Relaxed structures from a DFT study of these cases:
- an O vacancy with added 2 H near the interface of amorphous Al2O3 on amorphous SiO2
- an O vacancy near the interface of amorphous Al2O3 on amorphous SiO2

They can include metastable forms and reference structures, such as a clean host or a free molecule. Learned potentials proposed many of the starting structures, and made any amorphous part.

A periodic cell (Al52H2O147Si35, charge +1, net moment 1 μB), relaxed in HSE06:
236
Lattice="11 0 0 0 11 0 0 0 24.3453" pbc="T T T"
Al 5.294 1.015 0.106
Al 2.34 8.368 0.07
Al 2.425 2.9 0.2
O 0.979 1.925 0.308
O 2.839 6.33 0.256
Si 7.078 7.427 0.321
O 4.137 8.708 0.373
O 4.027 2.179 0.518
Si 8.824 5.143 0.452
Al 5.903 4.838 0.598
O 2.298 10.262 0.582
Al 0.802 0.197 0.702
Al 10.456 2.795 0.771
O 9.376 1.506 1.04
O 7.545 4.348 1.156
O 5.985 6.55 1.212
Al 9.807 7.697 1.31
O 8.05 8.249 1.363
Al 3.752 10.035 1.581
O 5.057 0.204 1.719
O 9.501 5.962 1.706
O 1.824 7.986 1.733
O 2.519 3.577 1.876
Al 2.334 6.311 1.985
O 5.323 4.104 2.085
Al 4.085 2.908 2.219
O 10.861 3.494 2.336
Al 8.393 1.2 2.375
O 0.604 10.893 2.474
O 10.463 8.574 2.623
O 7.406 10.797 2.738
Al 5.388 6.78 2.947
Al 7.381 9.058 2.932
Al 1.207 9.207 2.866
O 7.002 2.229 3.023
Al 6.976 4.081 2.958
O 1.153 5.501 2.978
O 5.768 8.449 3.039
Al 10.328 5.07 3.064
Al 5.864 0.823 3.227
O 3.656 6.408 3.22
O 3.028 9.904 3.172
Al 1.397 3.68 3.342
O 4.341 1.947 3.671
O 8.592 4.212 3.715
O 9.515 1.351 3.767
Al 0.237 0.861 3.881
O 6.307 5.592 3.944
O 1.509 2.024 4.11
O 10.001 6.359 4.202
O 8.361 8.491 4.242
Al 10.156 8.072 4.382
O 2.794 4.028 4.511
O 0.958 8.6 4.516
Al 9.305 2.842 4.704
Al 3.821 10.294 4.675
O 5.512 10.873 4.71
O 10.723 3.951 4.834
Al 3.081 5.718 4.81
Al 3.116 2.311 5.057
Al 9.239 5.342 5.38
O 0.14 10.86 5.393
O 2.933 0.506 5.641
O 3.541 8.805 5.611
Al 6.231 5.964 5.767
O 1.887 6.516 5.944
Al 1.851 8.261 5.946
O 4.39 5.807 5.961
Al 7.998 8.25 6.016
O 8.002 6.353 6.086
O 8.092 10.243 6.091
Al 6.54 0.1 6.186
Al 9.57 0.196 6.231
O 9.976 1.899 6.158
O 8.607 3.807 6.189
O 6.154 7.765 6.156
O 9.888 8.127 6.219
Al 1.49 0.031 6.535
O 6.867 1.705 6.611
Al 10.504 3.563 6.754
O 10.401 5.441 6.825
Al 4.784 8.584 6.818
O 3.551 2.911 6.877
O 6.09 4.527 6.932
Al 7.255 3.258 7.175
O 5.682 10.048 7.244
O 1.168 3.861 7.261
O 1.652 9.44 7.341
Al 4.318 4.555 7.362
Al 1.278 5.641 7.402
Al 9.759 6.927 7.611
O 1.236 1.226 7.783
O 9.786 0.001 7.986
Al 2.203 2.724 8.067
O 8.308 8.093 8.116
O 2.92 5.425 8.215
O 0.42 6.963 8.402
O 4.061 8.739 8.444
O 10.103 2.993 8.502
Al 10.678 1.344 8.681
Al 8.914 9.674 8.832
O 7.548 3.493 8.961
O 8.965 5.854 8.997
Al 2.489 9.335 8.952
Al 5.75 9.657 8.978
O 4.652 4.177 9.223
Al 9.164 4.14 9.425
Al 7.623 6.957 9.433
O 7.392 10.376 9.396
O 5.105 0.151 9.709
O 6.183 8.062 9.751
O 1.905 2.689 9.851
Al 6.202 4.019 9.975
Al 3.283 5.092 9.995
O 2.502 10.764 9.999
Al 0.668 6.917 10.131
O 2.014 8.103 10.213
O 1.495 5.374 10.306
O 10.943 0.816 10.378
O 6.6 5.714 10.407
Al 6.701 0.703 10.493
Al 1.724 1.202 10.868
O 8.359 1.195 10.931
O 8.354 7.733 10.949
O 6.065 2.525 11.038
O 9.989 4.107 10.995
O 4.011 6.553 10.958
Al 4.095 10.711 11.085
Al 5.71 7.111 11.184
H 7.787 8.478 11.18
H 9.516 9.945 11.304
Si 9.657 0.396 11.393
Al 1.261 3.964 11.398
O 10.759 7.453 11.491
Si 3.025 7.793 11.485
O 4.006 9.03 11.603
O 3.146 4.059 11.669
O 5.837 10.967 11.936
O 3.11 0.811 12.1
O 0.955 2.338 12.238
O 7.717 3.924 12.275
Si 9.384 7.353 12.252
Si 9.264 4.347 12.445
Si 6.481 2.975 12.586
O 6.316 7.738 12.698
O 0.851 4.953 12.799
O 9.143 5.891 12.843
O 2.227 7.31 12.77
O 10.099 0.744 12.901
O 5.312 3.942 13.146
Si 3.69 3.976 13.216
Si 10.823 2.089 13.437
O 8.797 8.364 13.358
Si 6.11 0.237 13.511
O 6.799 1.717 13.545
O 9.84 3.346 13.543
Si 1.716 5.995 13.631
Si 3.274 1.014 13.736
Si 7.218 8.419 13.86
O 3.236 2.606 13.97
O 3.114 5.233 14.056
O 6.963 10.023 14.086
O 4.665 0.358 14.21
O 2.119 0.175 14.461
O 0.798 6.553 14.816
O 0.264 1.828 14.946
O 7.016 7.72 15.282
Si 1.115 0.649 15.652
Si 0.051 6.565 16.244
O 0.227 10.447 16.196
O 9.856 5.476 16.416
O 10.405 8.03 16.471
O 1.984 1.293 16.816
Si 6.873 7.805 16.898
O 1.173 6.252 17.338
O 5.425 7.216 17.3
O 7.096 9.381 17.329
Si 10.708 9.38 17.301
O 8.149 1.154 17.575
O 7.843 6.697 17.55
O 1.659 3.694 17.717
Si 8.894 5.492 17.739
O 8.254 3.98 17.894
O 3.193 8.194 17.916
O 9.44 9.961 18.082
Si 7.959 10.572 18.092
Si 1.893 2.173 18.154
Si 1.864 5.181 18.307
O 3.436 5.583 18.304
Si 4.221 7.011 18.33
O 0.759 9.047 18.457
Si 8.028 2.498 18.553
O 3.292 2.024 18.946
O 9.779 6.006 18.998
Si 2.261 8.968 18.973
O 0.753 1.546 19.143
O 2.799 10.46 19.118
O 6.536 2.293 19.186
O 7.275 10.779 19.553
O 9.061 2.383 19.815
O 1.121 5.196 19.752
Si 3.348 0.729 19.923
O 4.69 7.186 19.884
Si 6.345 0.983 20.145
O 4.853 0.429 20.277
Si 10.664 5.667 20.319
O 2.351 8.15 20.367
Si 0.763 1.277 20.762
O 9.692 4.622 21.071
Si 3.643 7.492 21.091
O 2.324 1.009 21.167
Si 9.622 3.044 21.199
O 10.809 0.09 21.265
O 0.157 2.589 21.465
O 10.968 6.731 21.46
O 6.652 1.411 21.641
O 3.286 6.186 21.957
O 4.326 8.57 22.076
O 9.893 8.881 22.11
O 8.719 2.633 22.465
Si 10.008 10.424 22.522
O 8.53 0.035 22.745
Si 10.97 7.8 22.658
Si 7.718 1.421 22.834
O 1.478 8.292 22.953
O 2.411 4.075 23.325
Si 3.356 5.361 23.338
Si 5.019 9.153 23.375
O 5.035 10.727 23.364
O 4.893 4.912 23.603
O 6.45 8.424 23.609
O 7.937 6.242 23.941
O 10.77 10.477 23.923
O 10.436 7.342 24.118
O 6.857 1.677 24.181
O 9.9 4.173 24.2

A periodic cell (Al52H2O147Si35), relaxed in HSE06:
236
Lattice="11 0 0 0 11 0 0 0 24.3453" pbc="T T T"
Al 5.282 1.011 0.111
Al 2.332 8.369 0.074
Al 2.41 2.896 0.213
O 0.965 1.915 0.3
O 2.828 6.326 0.256
Si 7.069 7.422 0.325
Si 8.807 5.133 0.445
O 4.13 8.705 0.372
O 4.013 2.173 0.524
Al 5.883 4.832 0.601
O 2.295 10.26 0.586
Al 0.796 0.191 0.711
Al 10.439 2.785 0.763
O 9.354 1.498 1.03
O 7.526 4.342 1.145
O 5.972 6.544 1.207
Al 9.798 7.685 1.318
O 8.042 8.24 1.366
Al 3.748 10.024 1.593
O 5.05 0.196 1.718
O 9.489 5.949 1.694
O 1.822 7.985 1.734
O 2.501 3.565 1.885
Al 2.323 6.307 1.989
O 5.306 4.096 2.084
Al 4.066 2.903 2.233
O 10.852 3.487 2.313
Al 8.383 1.196 2.379
O 0.596 10.887 2.48
O 10.46 8.568 2.621
O 7.399 10.789 2.74
Al 5.38 6.773 2.95
Al 7.374 9.051 2.946
Al 1.201 9.201 2.874
O 6.984 2.221 3.006
Al 6.967 4.073 2.958
O 1.137 5.495 2.964
O 5.758 8.444 3.022
Al 10.312 5.053 3.056
Al 5.852 0.816 3.233
O 3.647 6.401 3.216
O 3.022 9.9 3.179
Al 1.367 3.673 3.364
O 4.331 1.938 3.678
O 8.59 4.192 3.699
O 9.511 1.351 3.76
Al 0.227 0.847 3.898
O 6.304 5.583 3.929
O 1.503 2.008 4.108
O 9.986 6.351 4.176
O 8.356 8.478 4.246
Al 10.152 8.062 4.387
O 2.779 4.021 4.507
O 0.959 8.59 4.515
Al 9.316 2.84 4.706
Al 3.808 10.285 4.691
O 5.501 10.857 4.707
O 10.746 3.942 4.795
Al 3.071 5.711 4.814
Al 3.101 2.303 5.069
Al 9.246 5.35 5.381
O 0.125 10.846 5.405
O 2.915 0.496 5.648
O 3.537 8.797 5.62
Al 6.228 5.957 5.763
O 4.393 5.784 5.939
O 1.887 6.513 5.944
Al 8.004 8.238 6.041
Al 1.843 8.258 5.958
O 9.999 1.903 6.146
O 7.992 6.345 6.059
O 6.144 7.758 6.144
O 8.1 10.235 6.068
Al 6.549 0.082 6.176
O 8.625 3.808 6.179
O 9.906 8.1 6.208
Al 9.558 0.205 6.254
O 6.897 1.702 6.53
Al 1.473 0.023 6.553
Al 10.512 3.568 6.772
O 10.429 5.441 6.782
Al 4.785 8.582 6.835
O 3.533 2.899 6.868
O 6.088 4.505 6.909
Al 7.261 3.243 7.154
O 5.705 10.039 7.247
O 1.176 3.868 7.291
O 1.626 9.431 7.348
Al 4.317 4.543 7.357
Al 1.298 5.648 7.427
Al 9.774 6.905 7.614
O 1.214 1.226 7.792
O 9.743 0.011 8.003
Al 2.2 2.713 8.09
O 8.334 8.094 8.081
O 2.954 5.47 8.203
O 0.417 6.927 8.426
O 4.031 8.771 8.427
O 10.088 2.987 8.502
Al 10.655 1.336 8.705
O 7.521 3.419 8.936
O 8.923 5.794 8.873
Al 8.916 9.637 8.859
Al 2.471 9.33 8.969
Al 5.773 9.634 8.989
O 4.612 4.115 9.194
Al 9.118 4.123 9.422
Al 7.647 6.937 9.42
O 7.413 10.36 9.416
O 6.146 7.997 9.625
H 10.216 9.055 9.556
O 5.124 0.146 9.697
O 1.888 2.68 9.866
Al 6.169 3.968 9.945
Al 3.335 5.156 9.992
O 2.492 10.783 9.983
Al 0.662 6.925 10.172
O 2.035 8.086 10.218
O 1.538 5.384 10.309
O 6.577 5.631 10.341
O 10.921 0.794 10.393
Al 6.712 0.684 10.504
Al 1.702 1.191 10.874
O 8.356 1.223 10.938
O 4.101 6.582 10.948
O 9.933 4.138 10.985
O 8.182 7.511 10.97
O 6.057 2.52 11.055
Al 4.094 10.734 11.069
Al 5.906 7.115 11.179
Si 9.63 0.396 11.423
Al 1.326 3.963 11.39
H 9.425 9.958 11.361
O 10.693 7.445 11.481
Si 3.09 7.788 11.475
O 3.979 9.084 11.608
O 3.192 4.067 11.67
O 5.822 10.982 11.939
O 3.103 0.828 12.09
O 0.954 2.341 12.229
Si 9.249 7.33 12.152
O 7.706 3.936 12.318
Si 9.251 4.38 12.456
Si 6.486 2.97 12.601
O 2.258 7.294 12.744
O 0.89 4.934 12.792
O 6.185 7.703 12.793
O 10.098 0.755 12.918
O 9.181 5.896 12.915
O 5.317 3.908 13.202
Si 3.702 3.981 13.229
O 8.743 8.35 13.319
Si 10.823 2.11 13.429
Si 6.103 0.234 13.513
O 9.846 3.361 13.536
O 6.816 1.703 13.55
Si 1.738 5.997 13.612
Si 3.267 1.028 13.723
Si 7.192 8.408 13.837
O 3.203 2.615 13.971
O 3.13 5.238 14.069
O 6.927 10.015 14.103
O 4.657 0.388 14.212
O 2.115 0.178 14.451
O 0.833 6.548 14.816
O 0.269 1.847 14.943
O 7.034 7.732 15.294
Si 1.111 0.658 15.633
Si 0.061 6.565 16.221
O 0.223 10.457 16.188
O 9.865 5.479 16.415
O 10.416 8.03 16.462
O 1.979 1.288 16.813
Si 6.878 7.805 16.891
O 1.166 6.255 17.343
O 5.434 7.209 17.313
Si 10.71 9.383 17.284
O 7.087 9.38 17.352
O 8.152 1.154 17.574
O 7.848 6.702 17.563
O 1.648 3.692 17.721
Si 8.901 5.499 17.733
O 8.262 3.983 17.892
O 3.195 8.186 17.917
Si 1.887 2.168 18.145
O 9.443 9.96 18.074
Si 7.961 10.57 18.088
Si 1.858 5.181 18.303
O 3.433 5.577 18.304
Si 4.223 7.004 18.329
O 0.761 9.058 18.447
Si 8.034 2.501 18.545
O 3.287 2.023 18.941
O 9.78 6.002 19.004
Si 2.26 8.965 18.966
O 0.752 1.539 19.142
O 2.808 10.454 19.115
O 6.541 2.299 19.182
O 7.288 10.787 19.556
O 9.066 2.383 19.811
O 1.124 5.196 19.755
Si 3.349 0.727 19.914
O 4.68 7.176 19.89
Si 6.35 0.988 20.138
O 4.857 0.435 20.264
Si 10.665 5.665 20.32
O 2.343 8.151 20.365
Si 0.765 1.272 20.759
O 9.697 4.618 21.076
Si 3.631 7.488 21.092
O 2.327 1.003 21.161
Si 9.624 3.039 21.196
O 10.809 0.087 21.268
O 0.159 2.584 21.462
O 10.965 6.728 21.465
O 6.648 1.414 21.636
O 3.27 6.183 21.959
O 4.319 8.564 22.077
O 9.89 8.88 22.11
O 8.718 2.623 22.459
Si 10.005 10.422 22.524
O 8.525 0.031 22.742
Si 10.965 7.799 22.662
Si 7.712 1.417 22.832
O 1.474 8.292 22.954
O 2.4 4.068 23.332
Si 3.343 5.356 23.341
Si 5.012 9.149 23.377
O 5.029 10.724 23.361
O 4.88 4.908 23.599
O 6.443 8.421 23.611
O 7.928 6.242 23.936
O 10.766 10.474 23.924
O 10.432 7.346 24.121
O 6.842 1.675 24.171
O 9.879 4.163 24.187

A periodic cell (Al52O148Si35), relaxed in r2SCAN:
235
Lattice="11 0 0 0 11 0 0 0 24.3453" pbc="T T T"
Al 2.337 8.407 0.097
Al 5.489 0.979 0.155
Al 2.625 2.873 0.175
O 2.883 6.377 0.291
Si 7.185 7.461 0.288
O 1.143 1.95 0.356
O 4.137 8.751 0.372
Si 8.914 5.126 0.464
O 4.191 2.114 0.57
Al 6.027 4.949 0.721
O 2.278 10.292 0.739
Al 0.713 0.264 0.833
Al 10.665 2.862 0.849
O 8.261 8.347 1.103
O 9.752 1.439 1.187
O 7.668 4.354 1.222
Al 9.975 7.671 1.166
O 6.161 6.681 1.355
Al 3.835 10.135 1.564
O 5.285 0.092 1.717
O 9.635 5.981 1.688
O 1.682 7.965 1.711
O 2.692 3.65 1.796
O 5.471 4.084 2.118
Al 2.523 6.406 2.068
Al 4.222 2.926 2.277
O 0.053 3.678 2.372
Al 8.614 1.24 2.478
O 10.133 8.55 2.638
O 0.628 10.807 2.589
O 7.719 10.757 2.734
Al 8.313 9.101 2.893
Al 1.537 9.294 2.887
O 7.142 2.168 3.035
Al 7.132 4.008 3.049
Al 10.284 5.091 3.135
O 3.896 6.607 3.22
Al 5.719 6.836 3.168
O 3.276 9.784 3.201
Al 6.014 0.716 3.267
Al 1.618 3.681 3.26
O 1.462 5.588 3.26
O 6.908 8.138 3.538
O 4.486 1.857 3.637
O 8.789 4.234 3.752
O 9.684 1.467 3.869
Al 0.33 0.842 3.99
O 1.637 1.993 3.967
O 6.405 5.42 4.019
O 10.037 6.323 4.343
O 2.974 3.96 4.386
O 1.145 8.477 4.353
Al 10.415 8.032 4.474
O 8.976 9.087 4.645
O 5.568 10.649 4.628
Al 2.93 5.725 4.762
Al 3.889 10.064 4.904
Al 3.214 2.224 5.004
Al 9.347 2.608 5.196
O 10.808 3.592 5.345
Al 7.396 8.319 5.392
Al 8.999 5.341 5.477
O 0.214 10.832 5.455
O 2.965 0.43 5.598
O 4.315 5.577 5.809
Al 6.104 5.889 5.785
O 5.727 7.688 5.776
O 3.346 8.661 5.838
O 7.845 6.61 5.915
O 8.28 3.743 6.076
Al 1.572 8.236 6.093
O 1.899 6.468 6.185
Al 9.454 10.501 6.203
O 10.693 8.178 6.298
Al 6.305 10.986 6.263
O 7.702 9.925 6.371
O 9.386 1.328 6.463
O 6.415 1.659 6.451
Al 1.555 0.056 6.617
O 3.49 2.861 6.72
O 10.076 5.567 6.923
Al 10.883 4.037 7.026
O 6.049 4.561 7.047
Al 7.025 3.104 7.106
Al 4.635 8.225 7.107
O 5.191 10.007 7.133
Al 4.293 4.48 7.249
O 1.577 9.522 7.501
O 1.155 1.438 7.62
O 1.491 4.211 7.648
Al 10.144 7.165 7.619
Al 1.905 5.897 7.955
O 9.857 10.563 8.004
Al 10.37 1.319 8.152
Al 2.383 2.74 8.171
O 10.006 3.098 8.284
O 3.658 5.936 8.278
O 6.059 7.851 8.456
O 8.861 8.029 8.478
O 0.589 6.94 8.623
O 8.198 5.467 8.839
O 3.843 8.766 8.752
Al 5.51 9.645 8.845
O 7.212 3.015 8.914
O 4.197 3.657 8.998
Al 7.493 7 9.003
Al 2.238 9.289 9.137
Al 8.818 9.669 9.115
Al 8.78 3.933 9.285
O 7.148 10.214 9.353
O 4.948 0.184 9.663
Al 5.768 3.516 9.838
O 1.897 2.666 9.881
O 1.893 5.35 9.962
Al 3.776 5.301 10.046
O 2.271 10.793 10.039
O 10.74 1.077 10.063
Al 6.563 0.571 10.479
O 5.605 5.138 10.523
Al 0.679 6.679 10.457
O 1.833 8.094 10.536
O 9.469 9.913 10.713
Al 1.456 1.225 10.774
O 8.169 1.215 10.808
O 9.61 4.044 10.824
O 7.444 7.175 10.845
O 10.138 7.28 10.972
Al 3.911 10.815 11.042
Si 9.559 0.464 11.076
Al 1.542 3.953 11.144
O 5.774 2.331 11.163
O 4.049 6.808 11.171
Al 5.836 6.613 11.533
O 3.242 4.071 11.723
Si 2.998 7.957 11.713
Si 8.823 7.221 11.858
O 3.759 9.307 11.869
O 5.757 10.835 11.906
O 2.964 0.94 12.053
O 0.877 2.499 12.142
O 0.873 5.423 12.131
O 7.468 3.84 12.329
Si 9.005 4.306 12.292
O 10.068 0.778 12.592
Si 6.279 2.849 12.66
O 8.893 5.846 12.715
O 2.231 7.458 13.04
O 8.459 8.322 12.994
O 6.002 7.382 13.076
Si 10.701 2.126 13.246
Si 3.557 3.882 13.314
O 9.786 3.434 13.396
O 5.173 3.789 13.403
Si 5.958 0.106 13.483
Si 1.558 6.049 13.486
O 6.697 1.569 13.566
Si 3.112 0.97 13.684
Si 7.078 8.29 13.875
O 2.763 5.095 14.048
O 3.011 2.541 14.055
O 4.504 0.322 14.152
O 6.699 9.861 14.152
O 1.958 0.103 14.397
O 0.445 6.323 14.604
O 0.065 1.763 14.775
O 7.282 7.685 15.359
Si 0.919 0.618 15.53
Si 10.925 6.475 16.119
O 0.052 10.403 16.107
O 9.734 5.418 16.423
O 10.344 7.961 16.406
O 1.736 1.253 16.752
Si 6.93 7.81 16.924
O 1.165 6.197 17.111
O 5.437 7.26 17.222
Si 10.664 9.311 17.234
O 7.087 9.392 17.379
O 8.192 1.134 17.64
O 1.713 3.683 17.595
O 7.808 6.702 17.712
Si 8.858 5.484 17.791
O 3.233 8.266 17.897
O 8.229 3.975 17.989
Si 1.866 2.158 18.061
Si 1.898 5.191 18.128
O 3.457 5.632 18.144
O 9.45 9.882 18.119
Si 7.99 10.544 18.136
Si 4.245 7.054 18.263
O 0.769 8.976 18.347
Si 8.062 2.477 18.615
O 3.324 1.94 18.742
O 9.838 6.008 18.975
Si 2.24 8.963 18.953
O 0.78 1.673 19.192
O 2.681 10.473 19.204
O 6.587 2.266 19.281
O 1.216 5.223 19.609
O 7.344 10.744 19.621
O 9.133 2.375 19.85
O 4.697 7.173 19.836
Si 3.381 0.757 19.851
O 4.878 0.389 20.193
Si 6.38 0.927 20.192
Si 10.786 5.682 20.241
O 2.354 8.11 20.33
Si 0.867 1.32 20.792
O 2.462 1.206 21.131
O 9.877 4.634 21.06
Si 3.673 7.508 21.064
Si 9.661 3.074 21.226
O 0.116 6.785 21.338
O 0.106 10.985 21.272
O 0.125 2.491 21.616
O 6.64 1.296 21.719
O 3.373 6.226 21.993
O 4.34 8.638 22.016
O 9.965 8.883 22.125
O 8.603 2.812 22.413
Si 10.192 10.428 22.51
O 8.784 0.201 22.624
Si 0.086 7.795 22.58
Si 7.809 1.462 22.809
O 1.564 8.358 22.924
O 2.607 4.073 23.316
Si 3.472 5.418 23.392
Si 5.033 9.15 23.353
O 5.102 10.727 23.392
O 6.428 8.345 23.553
O 5.023 5.061 23.712
O 7.98 6.193 23.947
O 10.585 7.194 23.999
O 10.864 10.423 23.964
O 7.071 1.603 24.237
O 9.981 4.129 24.22
